Relaxed crystal structures

Ni3Mn2O6 (C2), relaxed in r2SCAN+U:
{"group": "C2", "cell": {"a": 5.218, "b": 8.859, "c": 5.142, "beta": 110.43}, "sites": [["Mn", "2a", 0, 0.5, 0], ["Mn", "2a", 0, 0.1561, 0], ["Ni", "2a", 0, 0.8303, 0], ["Ni", "2b", 0, 0.3204, 0.5], ["Ni", "2b", 0, 0.6661, 0.5], ["O", "4c", 0.2666, 1, 0.214], ["O", "4c", 0.219, 0.3126, 0.2294], ["O", "4c", 0.2289, 0.6698, 0.2482]]}
